Relaxed structures from a DFT study of Cd on In's site in InAl7N8 (Cm)

They can include metastable forms and reference structures, such as a clean host or a free molecule. Learned potentials proposed many of the starting structures, and made any amorphous part.

A periodic cell (Al28CdIn3N32, charge -1), relaxed in r2SCAN:
64
Lattice="-5.0701 6.3149 5.4776 5.0701 6.3149 -5.4776 -5.1002 6.3149 -5.4806" pbc="T T T"
Al -0.041 11.036 -8.216
N -0.735 9.468 -7.432
Al -2.623 9.472 -7.306
Al -2.511 12.629 -7.304
N -0.593 12.63 -7.284
Al -2.623 15.787 -7.306
N -2.878 6.315 -5.479
N 1.889 6.315 -5.452
N -3.165 9.475 -5.451
In 0.003 9.467 -5.486
N 2.108 9.471 -5.476
In -5.081 12.63 -5.491
N -2.97 12.63 -5.468
N -3.165 15.785 -5.451
Al -0.066 6.315 -5.442
Al -5.125 9.449 -5.434
Al -0.035 12.629 -5.436
Al -5.125 15.81 -5.434
N -0.663 7.794 -4.453
Al -2.552 7.88 -4.531
Al 2.553 7.884 -4.526
N -5.752 10.947 -4.477
Al -2.542 11.048 -4.521
N -0.664 11.152 -4.473
Al -2.542 14.212 -4.52
N -5.752 14.313 -4.477
N -5.779 8.047 -4.436
N -5.779 17.212 -4.436
N -3.188 4.718 -2.712
Al -0.017 4.75 -2.718
N 1.894 4.758 -2.706
Al -5.11 7.909 -2.738
N -3.187 7.911 -2.712
Al -0.017 7.88 -2.718
N 1.894 7.872 -2.705
Al -5.106 11.03 -2.732
N -3.195 11.026 -2.717
Al -0.026 11.084 -2.712
Al -5.107 14.229 -2.731
N -3.195 14.234 -2.717
N -0.723 6.315 -1.961
N -5.806 9.477 -1.955
N -0.757 12.63 -2.027
Al -2.501 3.159 -1.828
N -0.581 3.158 -1.815
Al -2.613 6.315 -1.83
Al -2.502 9.471 -1.828
N -0.582 9.471 -1.815
Al -7.588 12.63 -1.821
N -5.658 12.629 -1.837
Al -2.603 12.63 -1.823
N -3.151 6.315 0.028
In -5.067 9.477 -0.009
N -2.962 9.473 0.002
Cd -10.127 12.63 -0.024
Al -7.622 11.064 0.946
Al -2.53 4.731 0.953
N -5.734 7.792 1.005
Al -2.53 7.899 0.953
Al -2.517 11.06 0.951
N -5.733 11.151 1.024
N -3.172 4.752 2.759
Al -5.096 7.86 2.765
N -3.172 7.879 2.759

A periodic cell (Al28CdIn3N32, charge +1, atomic moments summing to 1.5 μB), relaxed in r2SCAN:
64
Lattice="-5.0701 6.3149 5.4776 5.0701 6.3149 -5.4776 -5.1002 6.3149 -5.4806" pbc="T T T"
Al -0.015 11.045 -8.164
N -0.735 9.476 -7.442
Al -2.623 9.475 -7.312
Al -2.517 12.629 -7.299
N -0.594 12.63 -7.282
Al -2.624 15.785 -7.313
N -2.912 6.315 -5.456
Al -0.041 6.315 -5.451
N 1.912 6.315 -5.456
Al -5.093 9.477 -5.477
N -3.162 9.476 -5.456
In -0.002 9.466 -5.488
N 2.114 9.458 -5.465
In -5.085 12.63 -5.487
N -2.979 12.63 -5.47
Al -5.093 15.782 -5.477
N -3.162 15.783 -5.456
Al -0.031 12.63 -5.431
N -0.68 7.779 -4.471
Al -2.558 7.927 -4.498
Al 2.512 7.88 -4.516
N -5.755 10.926 -4.474
Al -2.542 11.057 -4.523
N -0.664 11.151 -4.478
Al -2.542 14.202 -4.522
N -5.755 14.333 -4.474
N -5.76 8.047 -4.42
N -5.76 17.212 -4.42
N -3.181 4.713 -2.699
Al -0.025 4.758 -2.722
N 1.893 4.759 -2.713
Al -5.085 7.9 -2.687
N -3.181 7.916 -2.699
Al -0.024 7.872 -2.722
N 1.893 7.871 -2.713
Al -5.103 11.025 -2.727
N -3.192 11.033 -2.715
Al -0.016 11.07 -2.733
Al -5.103 14.234 -2.727
N -3.191 14.226 -2.715
N -0.719 6.315 -1.957
N -5.805 9.468 -1.965
N -0.733 12.63 -2.025
Al -7.599 12.63 -1.864
Al -2.497 3.147 -1.822
N -0.577 3.157 -1.824
Al -2.602 6.315 -1.818
Al -2.498 9.483 -1.822
N -0.578 9.473 -1.823
N -5.676 12.63 -1.825
Al -2.604 12.63 -1.837
Cd -0.022 12.63 -0.053
N -3.147 6.315 0.031
In -5.072 9.478 -0.011
N -2.956 9.487 0.012
Al -2.538 4.731 0.952
N -5.734 7.794 1
Al -2.538 7.899 0.952
Al -7.628 11.017 0.979
Al -2.558 11.065 0.962
N -5.75 11.165 1.006
Al -5.086 7.875 2.745
N -3.171 4.749 2.759
N -3.171 7.881 2.759

A periodic cell (Al28CdIn3N32, charge +3), relaxed in r2SCAN:
64
Lattice="-5.0701 6.3149 5.4776 5.0701 6.3149 -5.4776 -5.1002 6.3149 -5.4806" pbc="T T T"
N -1.074 11.964 -9.497
N -1.072 13.288 -9.499
Al 0.007 11.147 -8.023
N -0.711 9.524 -7.511
Al -2.583 9.469 -7.359
Al -2.583 15.792 -7.36
Al -2.506 12.631 -7.214
N -0.574 12.63 -7.053
N 2.166 9.41 -5.458
N -3.137 9.467 -5.479
In 0.014 9.483 -5.523
In -5.117 12.633 -5.458
N -3.137 15.794 -5.479
N -3.011 12.63 -5.421
Al 2.3 7.784 -4.554
N -0.65 7.805 -4.497
Al -2.52 7.895 -4.519
N -5.737 10.869 -4.495
Al -2.512 11.066 -4.498
N -0.645 11.129 -4.455
Al -2.513 14.196 -4.499
N -5.738 14.396 -4.493
Al -0.028 4.785 -2.766
Al -0.028 7.848 -2.764
Al -5.07 11.007 -2.755
Al -5.07 14.255 -2.754
N -3.193 4.732 -2.721
N 1.893 4.778 -2.688
N -3.192 7.9 -2.72
N 1.893 7.853 -2.688
N -3.181 11.013 -2.728
Al -0.006 11.062 -2.735
N -3.182 14.249 -2.728
Al -5.062 7.798 -2.546
N -0.795 12.633 -2.052
N -0.711 6.316 -1.956
N -5.781 9.421 -2.037
N -0.574 3.178 -1.857
N -0.574 9.456 -1.856
Al -7.546 12.63 -1.89
N -5.662 12.631 -1.926
Al -2.66 12.631 -1.854
Al -2.502 3.143 -1.833
Al -2.586 6.315 -1.811
Al -2.502 9.489 -1.833
Al 0.143 3.419 -0.186
Al 0.142 9.219 -0.184
Al -5.232 12.631 -0.053
N -3.332 12.63 -0.066
In -5.059 9.466 -0.049
N -2.906 9.535 0.019
N -7.888 12.631 -0.005
N -3.094 6.316 0.053
Al -5.042 6.316 0.168
Al -2.769 11.16 0.923
Al -2.521 4.703 0.954
N -5.716 7.82 1.018
Al -2.522 7.929 0.954
Al -7.594 11.051 0.957
N -5.723 11.142 0.979
Al -5.078 7.887 2.736
N -3.161 4.746 2.752
N -3.162 7.886 2.751
Cd -4.821 6.347 5.178

A periodic cell (Al28CdIn3N32, atomic moments summing to 0.7 μB), relaxed in r2SCAN:
64
Lattice="-5.0701 6.3149 5.4776 5.0701 6.3149 -5.4776 -5.1002 6.3149 -5.4806" pbc="T T T"
Al -0.021 11.05 -8.182
N -0.733 9.479 -7.441
Al -2.622 9.476 -7.311
Al -2.514 12.634 -7.297
N -0.592 12.634 -7.277
Al -2.622 15.792 -7.31
N -2.896 6.32 -5.476
N 1.892 6.319 -5.454
Al -5.097 9.46 -5.468
N -3.16 9.474 -5.454
In 0.001 9.474 -5.487
N 2.112 9.47 -5.473
In -5.084 12.634 -5.484
N -2.977 12.634 -5.464
Al -5.099 15.809 -5.465
N -3.16 15.795 -5.453
Al -0.065 6.319 -5.449
Al -0.029 12.634 -5.43
N -0.659 7.796 -4.457
Al -2.541 7.886 -4.527
Al 2.51 7.883 -4.52
N -5.751 10.926 -4.476
Al -2.541 11.054 -4.519
N -0.663 11.159 -4.473
Al -2.542 14.215 -4.519
N -5.751 14.34 -4.476
N -5.787 8.041 -4.421
N -5.787 17.229 -4.421
N -3.181 4.724 -2.71
Al -0.017 4.757 -2.719
N 1.893 4.764 -2.703
Al -5.09 7.902 -2.703
N -3.181 7.914 -2.71
Al -0.017 7.882 -2.718
N 1.894 7.875 -2.703
Al -5.098 11.032 -2.728
N -3.191 11.03 -2.716
Al -0.018 11.087 -2.721
Al -5.098 14.236 -2.727
N -3.191 14.238 -2.716
N -0.717 6.319 -1.955
N -5.804 9.473 -1.965
N -0.753 12.635 -2.017
Al -2.498 3.159 -1.828
N -0.577 3.158 -1.819
Al -2.603 6.319 -1.824
Al -2.497 9.479 -1.828
N -0.577 9.481 -1.818
Al -7.587 12.634 -1.825
N -5.658 12.634 -1.841
Al -2.606 12.634 -1.829
N -3.143 6.319 0.031
In -5.069 9.48 -0.01
N -2.959 9.483 0.004
Cd -10.124 12.632 -0.044
Al -2.536 4.732 0.955
N -5.733 7.795 1.004
Al -2.535 7.907 0.954
Al -7.612 11.069 0.951
Al -2.558 11.069 0.958
N -5.73 11.158 1.02
N -3.169 4.756 2.759
Al -5.088 7.867 2.756
N -3.169 7.882 2.758

A periodic cell (Al28CdIn3N32, charge +2, atomic moments summing to 0.7 μB), relaxed in r2SCAN:
64
Lattice="-5.0701 6.3149 5.4776 5.0701 6.3149 -5.4776 -5.1002 6.3149 -5.4806" pbc="T T T"
N -0.994 11.917 -9.551
N -0.996 13.343 -9.55
Al -0.012 11.161 -8.062
N -0.717 9.526 -7.513
Al -2.595 9.48 -7.354
Al -2.596 15.783 -7.354
Al -2.504 12.631 -7.241
N -0.577 12.631 -7.057
N -3.147 9.465 -5.473
In 0.025 9.472 -5.529
In -5.107 12.632 -5.47
N -3.148 15.798 -5.473
N 2.174 9.402 -5.445
N -3.003 12.631 -5.428
N -0.661 7.809 -4.491
Al 2.37 7.768 -4.519
Al -2.53 7.891 -4.516
N -5.737 10.873 -4.497
Al -2.515 11.063 -4.504
N -0.645 11.12 -4.466
Al -2.515 14.2 -4.504
N -5.737 14.39 -4.497
Al -0.032 4.778 -2.758
Al -0.032 7.855 -2.757
Al -5.076 11.005 -2.755
Al -5.076 14.257 -2.755
N -3.195 4.728 -2.71
N 1.864 4.773 -2.675
N -3.195 7.905 -2.711
N 1.864 7.86 -2.675
N -3.187 11.015 -2.728
Al -0.014 11.065 -2.741
N -3.187 14.247 -2.728
Al -5.083 7.786 -2.585
N -0.799 12.631 -2.081
N -0.725 6.316 -1.957
N -5.787 9.421 -2.035
N -0.586 3.166 -1.851
N -0.586 9.466 -1.851
Al -7.548 12.631 -1.88
N -5.66 12.631 -1.921
Al -2.507 3.142 -1.826
Al -2.599 6.316 -1.808
Al -2.507 9.491 -1.826
Al -2.657 12.631 -1.844
Al 0.121 3.379 -0.169
Al 0.12 9.255 -0.168
In -5.045 9.476 -0.052
N -2.897 9.546 0.032
N -7.878 12.631 -0.007
Al -5.225 12.631 -0.035
N -3.323 12.631 -0.049
N -3.099 6.316 0.06
Al -5.053 6.316 0.158
Al -2.522 4.702 0.957
N -5.716 7.827 1.011
Al -2.523 7.931 0.956
Al -7.601 11.056 0.961
N -5.732 11.138 0.986
Al -2.699 11.18 0.958
Al -5.084 7.883 2.736
N -3.163 4.746 2.754
N -3.163 7.888 2.754
Cd -4.827 6.32 5.168

A periodic cell (Al28CdIn3N32, charge +2, atomic moments summing to 2.2 μB), relaxed in r2SCAN:
64
Lattice="-5.0701 6.3149 5.4776 5.0701 6.3149 -5.4776 -5.1002 6.3149 -5.4806" pbc="T T T"
Al -0.008 11.053 -8.168
N -0.73 9.486 -7.446
Al -2.616 9.486 -7.312
Al -2.517 12.635 -7.301
N -0.591 12.634 -7.284
Al -2.616 15.783 -7.311
N -2.911 6.319 -5.464
Al -0.041 6.319 -5.451
N 1.916 6.32 -5.454
Al -5.081 9.498 -5.484
N -3.154 9.486 -5.457
In -0.01 9.481 -5.489
N 2.104 9.47 -5.465
In -5.082 12.634 -5.491
N -2.977 12.634 -5.47
Al -5.081 15.77 -5.485
N -3.154 15.782 -5.456
Al -0.021 12.634 -5.428
N -0.676 7.788 -4.474
Al -2.552 7.937 -4.501
Al 2.496 7.891 -4.52
N -5.754 10.93 -4.472
Al -2.549 11.065 -4.518
Al -2.549 14.203 -4.517
N -5.754 14.338 -4.473
N -5.769 8.064 -4.443
N -0.666 11.172 -4.446
N -5.769 17.204 -4.444
N -3.18 4.719 -2.706
Al -0.021 4.766 -2.723
N 1.896 4.763 -2.715
Al -5.078 7.901 -2.69
N -3.18 7.919 -2.706
Al -0.021 7.873 -2.724
N 1.895 7.876 -2.715
Al -5.1 11.028 -2.725
N -3.19 11.036 -2.712
Al 0.013 11.029 -2.723
Al -5.1 14.24 -2.726
N -3.19 14.233 -2.711
N -0.72 6.319 -1.96
N -5.801 9.467 -1.968
N -0.743 12.634 -2.033
Al -7.579 12.634 -1.867
Al -2.501 3.158 -1.822
N -0.577 3.169 -1.819
Al -2.604 6.319 -1.821
Al -2.501 9.481 -1.822
N -0.577 9.469 -1.819
N -5.663 12.634 -1.825
Al -2.656 12.634 -1.831
N -3.145 6.319 0.032
In -5.08 9.472 -0.012
N -2.966 9.484 0.012
Cd -10.157 12.634 -0.014
Al -2.538 4.738 0.952
N -5.736 7.781 1.032
Al -2.538 7.901 0.952
Al -7.622 11.016 0.976
Al -2.574 11.063 0.958
N -5.746 11.165 1.005
N -3.162 4.753 2.766
Al -5.056 7.924 2.754
N -3.161 7.886 2.767

A periodic cell (Al56CdIn7N64, charge -1), relaxed in r2SCAN:
128
Lattice="-10.1702 -6.3149 -0.003 10.1702 -6.3149 0.003 0.0301 -6.3149 10.9582" pbc="T T T"
N -2.973 -9.473 0.001
Al -0.029 -9.492 0.045
N 1.932 -9.47 0.028
N -7.95 -6.315 0.001
Al -5.133 -6.315 0.037
N -3.165 -6.315 0.025
N 2.113 -6.315 0.006
Al 5.06 -6.315 0.04
N 6.995 -6.315 0.028
N -2.973 -3.157 0.001
N 1.932 -3.161 0.028
Al -0.029 -3.138 0.045
Al -7.622 -7.88 0.947
Al -2.515 -11.058 0.95
Al 2.549 -11.065 0.95
N -0.677 -10.895 1.045
N -0.661 -8 1.013
Al -2.54 -7.898 0.952
Al 2.542 -7.895 0.955
Al 7.656 -7.887 0.953
N -5.73 -7.794 1.024
N 4.419 -7.778 1.02
N 4.418 -4.851 1.02
N -5.73 -4.836 1.024
Al -2.539 -4.732 0.952
Al 2.542 -4.735 0.955
N -0.66 -4.63 1.013
N -0.677 -1.734 1.044
Al -0.009 -11.037 2.741
Al -0.009 -1.593 2.741
N -3.185 -11.07 2.766
Al 5.084 -11.066 2.761
N 1.915 -11.034 2.769
N -8.256 -7.911 2.766
Al -5.086 -7.878 2.758
N -3.169 -7.877 2.769
Al -0.013 -7.916 2.756
N 1.905 -7.913 2.765
Al 5.076 -7.874 2.759
N 6.986 -7.875 2.769
N -3.17 -4.753 2.768
Al 5.076 -4.755 2.759
Al -0.012 -4.713 2.756
N 1.905 -4.717 2.766
N -0.703 -9.473 3.536
N -5.786 -6.315 3.526
N 4.37 -6.315 3.527
N -0.703 -3.157 3.535
Al -2.488 -12.63 3.648
N -0.57 -12.63 3.672
Al 2.49 -12.63 3.651
Al -7.578 -9.469 3.651
N -5.656 -9.472 3.666
Al -2.589 -9.478 3.652
Al 2.592 -9.476 3.654
N 4.515 -9.472 3.669
Al 7.581 -9.467 3.655
Al -2.486 -6.315 3.656
N -0.567 -6.315 3.666
Al 2.482 -6.315 3.653
In -5.064 -12.63 5.475
N -2.953 -12.63 5.484
Al -0.009 -12.63 5.513
N 1.945 -12.63 5.508
In -10.143 -9.469 5.477
N -8.032 -9.471 5.485
Al -5.092 -9.473 5.515
N -3.141 -9.473 5.506
In 0.028 -9.476 5.481
N 2.138 -9.473 5.488
Al 5.078 -9.471 5.517
N 7.029 -9.472 5.509
In -5.058 -6.315 5.48
N -2.947 -6.315 5.489
Al -0.008 -6.315 5.522
N 1.946 -6.315 5.506
Al -2.52 -14.206 6.434
Al 2.564 -14.209 6.437
Al -2.52 -11.053 6.434
Al 7.655 -11.051 6.444
Al -7.608 -11.05 6.437
Al 2.564 -11.05 6.436
Al -2.514 -7.893 6.441
Al 2.562 -7.895 6.44
N -0.642 -14.093 6.494
N -0.643 -11.167 6.495
N -5.727 -10.938 6.49
N 4.441 -10.938 6.495
N -5.729 -8.006 6.493
N 4.443 -8.006 6.493
N -0.638 -7.789 6.488
N -0.638 -4.841 6.489
N -3.161 -14.229 8.239
Al 0.002 -14.193 8.238
N 1.92 -14.189 8.243
Al 5.09 -14.227 8.239
N -8.245 -11.067 8.237
Al 0.002 -11.066 8.238
N 1.919 -11.07 8.243
Al -5.077 -11.034 8.233
N -3.161 -11.031 8.239
Al 5.09 -11.032 8.239
N 6.998 -11.029 8.245
N -3.172 -7.915 8.241
Al 0.002 -7.859 8.249
N 1.925 -7.878 8.24
Al 5.093 -7.91 8.236
Al 0.002 -4.771 8.249
N -0.724 -6.315 8.943
N -0.699 -12.63 9.001
N -5.783 -9.474 9
N 4.388 -9.471 9.002
Al -2.475 -15.791 9.133
N -0.556 -15.784 9.141
Al 2.497 -15.791 9.136
Al -7.564 -12.63 9.141
N -5.629 -12.629 9.128
Al -2.591 -12.63 9.131
Al 2.605 -12.63 9.135
N 4.522 -12.629 9.143
Al 7.603 -12.63 9.14
Al -2.475 -9.468 9.133
N -0.556 -9.475 9.141
Al 2.497 -9.469 9.135
Cd -10.099 -12.629 10.943
In 0.033 -12.63 10.954
In -5.048 -9.466 10.955
In 5.122 -9.479 10.958

A periodic cell (Al28CdIn3N32, net moment 1 μB), relaxed in HSE06:
64
Lattice="-5.0701 6.3149 5.4776 5.0701 6.3149 -5.4776 -5.1002 6.3149 -5.4806" pbc="T T T"
Al -0.021 11.046 -8.178
N -0.731 9.477 -7.436
Al -2.621 9.474 -7.308
Al -2.52 12.633 -7.296
N -0.596 12.634 -7.283
Al -2.624 15.795 -7.307
N -2.905 6.321 -5.477
N 1.903 6.319 -5.457
Al -5.099 9.465 -5.471
N -3.164 9.468 -5.452
In 0.001 9.474 -5.486
N 2.108 9.473 -5.473
In -5.088 12.634 -5.479
N -2.986 12.634 -5.464
Al -5.103 15.806 -5.466
N -3.165 15.8 -5.452
Al -0.057 6.319 -5.443
Al -0.033 12.634 -5.433
N -0.653 7.799 -4.46
Al -2.535 7.885 -4.526
Al 2.504 7.886 -4.522
N -5.752 10.925 -4.473
Al -2.545 11.053 -4.522
N -0.665 11.155 -4.48
Al -2.545 14.216 -4.523
N -5.752 14.34 -4.474
N -5.783 8.028 -4.425
N -5.782 17.245 -4.426
N -3.181 4.725 -2.711
Al -0.016 4.758 -2.719
N 1.897 4.76 -2.704
Al -5.089 7.905 -2.696
N -3.18 7.913 -2.711
Al -0.016 7.881 -2.718
N 1.898 7.878 -2.703
Al -5.097 11.034 -2.725
N -3.189 11.03 -2.718
Al -0.022 11.086 -2.728
Al -5.098 14.234 -2.725
N -3.189 14.238 -2.718
N -5.803 9.475 -1.961
N -0.741 12.635 -2.005
N -0.712 6.319 -1.948
Al -2.498 3.159 -1.828
N -0.577 3.157 -1.82
Al -2.6 6.318 -1.823
Al -2.499 9.479 -1.827
N -0.578 9.482 -1.819
Al -7.582 12.635 -1.825
N -5.655 12.634 -1.833
Al -2.601 12.634 -1.833
Cd -10.116 12.631 -0.05
N -3.147 6.319 0.029
In -5.07 9.48 -0.009
N -2.964 9.479 0.005
Al -2.538 4.735 0.956
N -5.736 7.798 0.996
Al -2.538 7.904 0.956
Al -7.607 11.069 0.952
Al -2.561 11.066 0.955
N -5.725 11.155 1.017
Al -5.092 7.868 2.748
N -3.17 4.758 2.762
N -3.17 7.882 2.761

A periodic cell (Al28CdIn3N32, charge -1), relaxed in HSE06:
64
Lattice="-5.0701 6.3149 5.4776 5.0701 6.3149 -5.4776 -5.1002 6.3149 -5.4806" pbc="T T T"
Al -0.041 11.031 -8.217
N -0.734 9.465 -7.427
Al -2.624 9.47 -7.305
Al -2.513 12.63 -7.305
N -0.594 12.629 -7.291
Al -2.624 15.789 -7.304
N -2.89 6.315 -5.475
N 1.898 6.315 -5.451
N -3.168 9.472 -5.451
In 0.002 9.467 -5.485
N 2.103 9.476 -5.476
In -5.082 12.63 -5.488
N -2.977 12.629 -5.47
N -3.168 15.787 -5.451
Al -0.059 6.315 -5.437
Al -5.129 9.455 -5.434
Al -0.04 12.63 -5.44
Al -5.129 15.804 -5.433
N -0.661 7.797 -4.457
Al -2.549 7.881 -4.531
Al 2.554 7.889 -4.529
N -5.752 10.953 -4.475
Al -2.545 11.048 -4.522
N -0.665 11.15 -4.478
Al -2.546 14.211 -4.523
N -5.753 14.307 -4.475
N -5.772 8.038 -4.444
N -5.772 17.221 -4.444
N -3.187 4.72 -2.712
Al -0.015 4.751 -2.719
N 1.898 4.756 -2.707
Al -5.112 7.913 -2.739
N -3.188 7.91 -2.713
Al -0.016 7.879 -2.72
N 1.898 7.875 -2.707
Al -5.106 11.033 -2.729
N -3.193 11.026 -2.717
Al -0.029 11.084 -2.716
Al -5.105 14.227 -2.73
N -3.192 14.233 -2.717
N -0.717 6.315 -1.955
N -0.747 12.63 -2.013
N -5.804 9.48 -1.95
Al -2.501 3.158 -1.828
N -0.581 3.158 -1.816
Al -2.61 6.315 -1.829
Al -2.501 9.471 -1.828
N -0.581 9.472 -1.815
Al -7.588 12.629 -1.818
N -5.658 12.63 -1.83
Al -2.599 12.63 -1.823
N -3.155 6.315 0.026
In -5.067 9.477 -0.008
N -2.967 9.469 0.001
Cd -10.127 12.63 -0.022
Al -7.62 11.063 0.947
Al -2.516 11.056 0.949
Al -2.532 4.733 0.955
N -5.736 7.794 1
Al -2.532 7.897 0.954
N -5.731 11.148 1.021
N -3.173 4.754 2.761
Al -5.099 7.861 2.762
N -3.173 7.876 2.761

A periodic cell (Al28CdIn3N32, net moment 1 μB), relaxed in HSE06:
64
Lattice="-5.0701 6.3149 5.4776 5.0701 6.3149 -5.4776 -5.1002 6.3149 -5.4806" pbc="T T T"
Al -0.039 11.036 -8.199
N -0.736 9.47 -7.426
Al -2.626 9.482 -7.312
Al -2.516 12.63 -7.303
N -0.597 12.631 -7.286
Al -2.626 15.778 -7.312
N -2.896 6.316 -5.463
N -3.17 9.485 -5.458
In -0.002 9.465 -5.485
N 2.103 9.464 -5.469
In -5.084 12.629 -5.492
N -2.979 12.631 -5.47
N -3.169 15.775 -5.457
Al -0.033 6.315 -5.445
N 1.912 6.315 -5.447
Al -5.123 9.47 -5.442
Al -0.038 12.63 -5.435
Al -5.123 15.791 -5.441
N -0.695 7.78 -4.475
Al -2.576 7.941 -4.495
Al 2.557 7.892 -4.523
N -5.755 10.954 -4.476
Al -2.542 11.057 -4.523
N -0.663 11.146 -4.476
Al -2.542 14.204 -4.522
N -5.754 14.306 -4.476
N -5.744 8.044 -4.443
N -5.744 17.216 -4.443
N -3.19 4.71 -2.695
Al -0.03 4.756 -2.726
N 1.889 4.763 -2.72
Al -5.109 7.91 -2.722
N -3.19 7.92 -2.695
Al -0.03 7.874 -2.727
N 1.889 7.868 -2.72
Al -5.113 11.027 -2.73
N -3.196 11.041 -2.715
Al -0.024 11.072 -2.721
Al -5.113 14.233 -2.73
N -3.196 14.219 -2.715
N -0.724 6.315 -1.958
N -0.723 12.63 -2.017
N -5.806 9.475 -1.949
Al -7.602 12.63 -1.877
Al -2.501 3.144 -1.822
N -0.583 3.163 -1.819
Al -2.614 6.315 -1.822
Al -2.502 9.486 -1.823
N -0.583 9.467 -1.818
N -5.683 12.63 -1.816
Al -2.593 12.63 -1.825
N -3.153 6.315 0.029
In -5.071 9.48 -0.008
N -2.966 9.481 0.008
Cd -0.043 12.63 -0.017
Al -2.533 4.732 0.949
Al -2.533 7.899 0.95
N -5.733 7.799 1.002
Al -7.646 11.006 0.983
Al -2.513 11.053 0.955
N -5.765 11.165 1.003
N -3.174 4.746 2.759
Al -5.094 7.873 2.756
N -3.173 7.885 2.76

A periodic cell (Al28CdIn3N32, charge +1, net moment 2 μB), relaxed in HSE06:
64
Lattice="-5.0701 6.3149 5.4776 5.0701 6.3149 -5.4776 -5.1002 6.3149 -5.4806" pbc="T T T"
Al -0.011 11.045 -8.157
N -0.733 9.477 -7.439
Al -2.622 9.474 -7.313
Al -2.52 12.63 -7.299
N -0.595 12.63 -7.283
Al -2.622 15.786 -7.313
N 1.917 6.315 -5.458
Al -5.09 9.482 -5.48
N -3.162 9.474 -5.456
In -0.002 9.465 -5.488
N 2.11 9.456 -5.463
In -5.087 12.63 -5.482
N -2.986 12.63 -5.471
Al -5.09 15.778 -5.48
N -3.162 15.785 -5.456
N -2.928 6.315 -5.447
Al -0.04 6.315 -5.449
Al -0.032 12.63 -5.431
N -0.68 7.782 -4.474
Al -2.556 7.932 -4.491
Al 2.507 7.88 -4.517
N -5.752 10.925 -4.475
Al -2.543 11.058 -4.524
N -0.664 11.147 -4.483
Al -2.543 14.201 -4.524
N -5.752 14.334 -4.475
N -5.749 8.033 -4.425
N -5.749 17.226 -4.425
N -3.179 4.713 -2.695
Al -0.025 4.758 -2.723
N 1.894 4.758 -2.714
Al -5.081 7.9 -2.679
N -3.179 7.917 -2.694
Al -0.025 7.871 -2.724
N 1.895 7.872 -2.714
Al -5.104 11.025 -2.726
N -3.192 11.032 -2.717
Al -0.019 11.069 -2.738
Al -5.104 14.235 -2.726
N -3.192 14.227 -2.717
N -5.803 9.467 -1.961
N -0.731 12.63 -2.022
N -0.713 6.315 -1.95
Al -7.601 12.63 -1.87
Al -2.497 3.144 -1.818
N -0.577 3.156 -1.823
Al -2.597 6.315 -1.814
Al -2.497 9.486 -1.818
N -0.577 9.474 -1.823
N -5.683 12.63 -1.82
Al -2.605 12.63 -1.843
Cd -0.036 12.63 -0.071
N -3.146 6.315 0.033
In -5.072 9.479 -0.011
N -2.96 9.489 0.015
Al -2.537 4.729 0.951
N -5.734 7.798 0.994
Al -2.537 7.901 0.951
Al -7.626 11.012 0.986
Al -2.563 11.065 0.961
N -5.75 11.163 1.003
Al -5.089 7.875 2.739
N -3.172 4.75 2.759
N -3.172 7.88 2.759

A periodic cell (Al28CdIn3N32, charge +3), relaxed in HSE06:
64
Lattice="-5.0701 6.3149 5.4776 5.0701 6.3149 -5.4776 -5.1002 6.3149 -5.4806" pbc="T T T"
N -1.065 11.982 -9.503
N -1.065 13.277 -9.503
Al 0.015 11.145 -8.012
N -0.709 9.525 -7.505
Al -2.585 9.471 -7.361
Al -2.585 15.791 -7.361
Al -2.515 12.631 -7.218
N -0.578 12.631 -7.057
N -2.828 6.317 -5.478
N 2.155 9.412 -5.458
N -3.14 9.463 -5.48
In 0.01 9.484 -5.521
In -5.117 12.632 -5.458
N -3.14 15.799 -5.48
N -3.019 12.631 -5.423
Al 2.289 7.788 -4.552
N -0.646 7.807 -4.498
Al -2.516 7.897 -4.516
N -5.736 10.873 -4.497
Al -2.515 11.066 -4.502
N -0.648 11.127 -4.46
Al -2.515 14.197 -4.503
N -5.736 14.391 -4.497
Al -0.027 4.786 -2.763
Al -0.027 7.847 -2.762
Al -5.071 11.006 -2.755
Al -5.072 14.256 -2.754
N -3.19 4.732 -2.718
N 1.893 4.777 -2.691
N -3.19 7.901 -2.718
N 1.893 7.855 -2.691
N -3.181 11.014 -2.731
Al -0.01 11.062 -2.742
N -3.181 14.248 -2.731
Al -5.055 7.801 -2.535
N -5.779 9.422 -2.029
N -0.785 12.632 -2.034
N -0.576 3.175 -1.855
N -0.709 6.316 -1.95
N -0.576 9.458 -1.854
Al -7.544 12.631 -1.892
N -5.663 12.631 -1.923
Al -2.657 12.631 -1.858
Al -2.503 3.141 -1.831
Al -2.583 6.316 -1.808
Al -2.503 9.491 -1.831
Al 0.145 3.428 -0.191
Al 0.145 9.207 -0.19
Al -5.229 12.631 -0.051
N -3.324 12.631 -0.066
In -5.061 9.464 -0.045
N -2.915 9.535 0.019
N -3.095 6.316 0.053
Al -5.045 6.316 0.166
Al -2.781 11.158 0.925
Al -2.523 4.704 0.953
N -5.718 7.821 1.016
Al -2.523 7.928 0.952
Al -7.587 11.051 0.961
N -5.717 11.141 0.979
Al -5.08 7.887 2.734
N -3.161 4.747 2.752
N -3.162 7.886 2.751
Cd -4.803 6.326 5.163
